Relaxed structures from a DFT study of the aqueous equilibrium [Cd(H2O)7]²⁺ + C5H7O2⁻ ⇌ [Cd(C5H7O2)(H2O)4]⁺ + 3 H2O; ligand, in any protonation state: acetylacetonate

They can include metastable forms and fragments. Learned potentials proposed many of the starting structures.

A dissolved species (5 C, 1 Cd, 15 H and 6 O atoms, charge +1, singlet), relaxed in B3LYP-D4 in a continuum of water:
27
pbc="F F F"
Cd 0.952 0.606 -0.767
C -0.471 -0.196 3.469
C -0.426 -0.242 1.959
O 0.564 0.36 1.422
C -1.456 -0.931 1.281
C -1.627 -1.116 -0.108
C -2.823 -1.909 -0.582
O -0.861 -0.677 -1.032
H -1.336 -0.728 3.886
H -0.496 0.856 3.798
H 0.456 -0.637 3.872
H -2.218 -1.383 1.915
H -3.45 -2.268 0.245
H -2.475 -2.771 -1.175
H -3.431 -1.28 -1.253
O 1.38 0.844 -3.073
O 2.753 2.051 -0.312
O -0.312 2.613 -1.052
O 2.521 -1.184 -0.843
H 0.697 1.381 -3.507
H 2.07 -2.043 -0.787
H 3.436 1.619 0.227
H -1.165 2.549 -0.592
H 3.212 2.329 -1.121
H 3.01 -1.212 -1.681
H 1.363 -0.007 -3.54
H 0.132 3.376 -0.647

A dissolved species (5 C, 1 Cd, 17 H and 7 O atoms, charge +1, singlet), relaxed in B3LYP-D4 in a continuum of water:
30
pbc="F F F"
Cd 0.945 0.25 0.906
C -3.068 1.409 -0.912
C -1.686 0.8 -0.89
O -0.84 1.35 -0.109
C -1.417 -0.309 -1.721
C -0.173 -0.959 -1.869
C -0.056 -2.093 -2.86
O 0.89 -0.659 -1.229
H -2.989 2.479 -1.167
H -3.74 0.914 -1.625
H -3.503 1.35 0.099
H -2.239 -0.673 -2.337
H 0.257 -3.006 -2.327
H 0.736 -1.857 -3.589
H -0.995 -2.289 -3.395
O -0.569 -1.465 1.573
O 0.023 2.081 2.313
O 2.589 1.84 0.336
O 1.952 -0.05 3.039
O 2.712 -1.47 0.576
H -1.064 -1.222 2.372
H -1.245 -1.576 0.884
H -0.403 1.762 3.124
H -0.701 2.195 1.667
H 2.321 2.731 0.615
H 2.689 1.899 -0.628
H 1.366 0.203 3.77
H 2.17 -0.982 3.198
H 3.601 -1.084 0.545
H 2.439 -1.567 -0.356

A dissolved species (5 C, 1 Cd, 13 H and 5 O atoms, charge +1, singlet), relaxed in B3LYP-D4 in a continuum of water:
24
pbc="F F F"
Cd -0.909 -1.125 -0.226
C -0.321 3.154 1.093
C 0.018 1.759 0.625
O -0.982 0.977 0.47
C 1.373 1.435 0.402
C 1.925 0.211 -0.028
C 3.423 0.113 -0.19
O 1.277 -0.859 -0.301
H -1.009 3.621 0.369
H -0.857 3.092 2.054
H 0.566 3.789 1.213
H 2.088 2.237 0.587
H 3.938 1.05 0.055
H 3.655 -0.171 -1.23
H 3.804 -0.694 0.457
O -0.612 -3.389 -0.656
O -2.158 -0.868 -2.153
O -2.405 -1.798 1.404
H -2.991 -1.079 1.693
H -2.841 -1.552 -2.254
H -1.414 -3.819 -0.997
H -2.64 -0.024 -2.172
H 0.068 -3.549 -1.332
H -2.998 -2.512 1.117

A dissolved species (5 C, 1 Cd, 15 H and 6 O atoms, charge +1, singlet), relaxed in B3LYP-D4 in a continuum of water:
27
pbc="F F F"
Cd 1.051 -0.85 0.091
C -2.757 0.18 -2.152
C -1.681 0.234 -1.093
O -0.771 -0.658 -1.19
C -1.765 1.239 -0.105
C -0.9 1.482 0.984
C -1.226 2.627 1.915
O 0.154 0.821 1.277
H -3.237 -0.812 -2.129
H -3.521 0.957 -2.023
H -2.292 0.29 -3.146
H -2.617 1.913 -0.189
H -1.343 2.238 2.94
H -2.139 3.164 1.625
H -0.379 3.332 1.932
O 2.948 -1.068 1.466
O 0.126 -2.528 1.508
O 2.299 0.593 -1.35
O 1.883 -2.612 -1.233
H 3.74 -0.682 1.056
H 2.841 -0.589 2.304
H 0.588 -3.379 1.431
H -0.792 -2.721 1.256
H 1.782 1.389 -1.554
H 3.111 0.924 -0.932
H 2.465 -3.205 -0.731
H 2.432 -2.277 -1.96

A dissolved species (5 C, 1 Cd, 17 H and 7 O atoms, charge +1, singlet), relaxed in B3LYP-D4 in a continuum of water:
30
pbc="F F F"
Cd -0.83 0.48 -0.526
C 1.687 -2.629 -0.527
C 1.727 -1.171 -0.911
O 2.024 -0.875 -2.095
C 1.439 -0.117 0.045
C 1.253 -0.311 1.467
C 1.628 0.836 2.376
O 0.787 -1.359 1.973
H 2.173 -2.807 0.442
H 2.167 -3.224 -1.314
H 0.64 -2.953 -0.424
H 1.851 0.854 -0.251
H 1.612 1.802 1.854
H 2.658 0.662 2.735
H 0.963 0.863 3.252
O -1.605 1.512 1.485
O -0.583 2.757 -1.159
O -0.433 0.141 -2.845
O -3.061 0.57 -1.255
O -1.504 -1.618 0.433
H -1.375 0.997 2.275
H -2.574 1.567 1.495
H -0.234 3.299 -0.433
H 0.062 2.853 -1.878
H -0.965 -0.588 -3.203
H 0.494 -0.19 -2.847
H -3.262 1.413 -1.695
H -3.693 0.513 -0.52
H -0.758 -1.767 1.061
H -2.29 -1.508 0.989

A dissolved species with 12 outer waters (5 C, 1 Cd, 39 H and 18 O atoms, charge +1, singlet), relaxed in B3LYP-D4 in a continuum of water:
63
pbc="F F F"
Cd -0.004 0.23 -0.306
C -1.143 -0.455 4.091
C -1.258 -0.513 2.59
O -0.379 0.163 1.941
C -2.295 -1.268 2.016
C -2.559 -1.504 0.649
C -3.752 -2.354 0.286
O -1.865 -1.08 -0.337
H -1.906 -1.058 4.598
H -1.226 0.593 4.42
H -0.141 -0.805 4.387
H -2.977 -1.745 2.719
H -4.303 -2.712 1.165
H -3.413 -3.217 -0.31
H -4.428 -1.766 -0.355
O 0.378 0.445 -2.592
O 1.901 1.527 0.145
O -1.356 2.189 -0.498
O 1.365 -1.729 -0.248
H -0.388 0.942 -2.975
H 0.763 -2.433 -0.577
H 2.286 1.179 0.986
H -2.032 2.218 0.225
H 2.542 1.406 -0.593
H 2.072 -1.673 -0.947
H 0.436 -0.432 -3.061
H -0.734 2.926 -0.269
O 1.8 2.468 4.544
H 2.479 3.157 4.48
H 2.116 1.743 3.955
O 0.525 3.919 0.478
H 1.179 3.206 0.304
H 0.202 3.684 1.381
O -0.597 -3.179 -1.585
H -1.231 -2.503 -1.25
H -1.032 -4.037 -1.472
O -0.399 2.822 2.846
H -0.348 1.9 2.511
H 0.306 2.85 3.533
O -2.988 2.436 1.695
H -2.272 2.736 2.29
H -3.595 3.189 1.635
O 0.737 -1.989 -3.663
H 0.206 -2.552 -3.055
H 0.463 -2.21 -4.584
O 0.004 -2.592 -6.258
H 0.745 -2.488 -6.876
H -0.681 -1.994 -6.599
O 2.242 0.489 2.654
H 1.272 0.352 2.533
H 2.607 -0.424 2.579
O -1.839 1.899 -3.17
H -1.713 2.732 -3.65
H -1.802 2.14 -2.213
O 3.136 -1.642 -2.301
H 3.281 -0.674 -2.376
H 2.402 -1.822 -2.932
O 3.014 1.141 -2.31
H 2.071 1.067 -2.59
H 3.419 1.816 -2.876
O 2.772 -2.165 2.099
H 3.659 -2.461 1.845
H 2.275 -2.088 1.25

A dissolved species with 12 outer waters (5 C, 1 Cd, 41 H and 19 O atoms, charge +1, singlet), relaxed in B3LYP-D4 in a continuum of water:
66
pbc="F F F"
Cd -0.735 -0.376 -0.375
C -4.38 2.276 -1.116
C -3.322 1.239 -1.405
O -2.676 0.81 -0.388
C -3.122 0.835 -2.741
C -2.178 -0.08 -3.251
C -2.133 -0.314 -4.741
O -1.329 -0.742 -2.56
H -3.894 3.178 -0.708
H -4.959 2.552 -2.006
H -5.06 1.897 -0.336
H -3.774 1.302 -3.478
H -2.219 -1.394 -4.944
H -1.149 0.008 -5.123
H -2.921 0.226 -5.281
O -2.088 -2.249 0.192
O -2.239 2.25 1.872
O 0.243 1.596 -1.163
O 0.059 -0.216 1.804
O 1.16 -1.764 -0.61
H -2.067 -2.457 1.159
H -3.008 -2.015 -0.003
H -2.167 1.537 2.537
H -2.5 1.77 1.047
H 0.342 2.268 -0.449
H 1.121 1.449 -1.588
H -0.659 -0.064 2.471
H 0.408 -1.122 2.002
H 1.927 -1.194 -0.338
H 1.267 -1.879 -1.581
O -1.738 -2.757 2.854
H -2.09 -3.575 3.237
H -0.774 -2.911 2.715
O 1.126 -1.459 -3.34
H 0.162 -1.243 -3.236
H 1.2 -2.045 -4.107
O 2.502 0.819 -2.512
H 2.106 0.036 -2.956
H 2.939 1.36 -3.21
O 3.206 -0.063 -0.031
H 2.87 0.61 0.613
H 3.124 0.343 -0.926
O 0.126 3.302 0.989
H 0.007 4.256 0.872
H -0.726 2.964 1.374
O 3.399 -2.892 3.042
H 3.723 -3.785 3.234
H 3.997 -2.548 2.33
O 2.131 1.562 1.899
H 1.409 0.897 1.993
H 1.634 2.347 1.586
O 4.967 -1.824 1.065
H 4.38 -1.178 0.597
H 5.21 -2.478 0.392
O 0.885 -2.795 2.023
H 1.003 -2.779 1.053
H 1.797 -2.878 2.406
O -1.969 -0.057 3.589
H -2.045 -1.031 3.485
H -1.622 0.095 4.499
O 3.734 2.35 -4.455
H 4.652 2.569 -4.228
H 3.304 3.211 -4.578
O -0.976 0.405 6.123
H -0.089 0.798 6.091
H -1.509 1.049 6.616
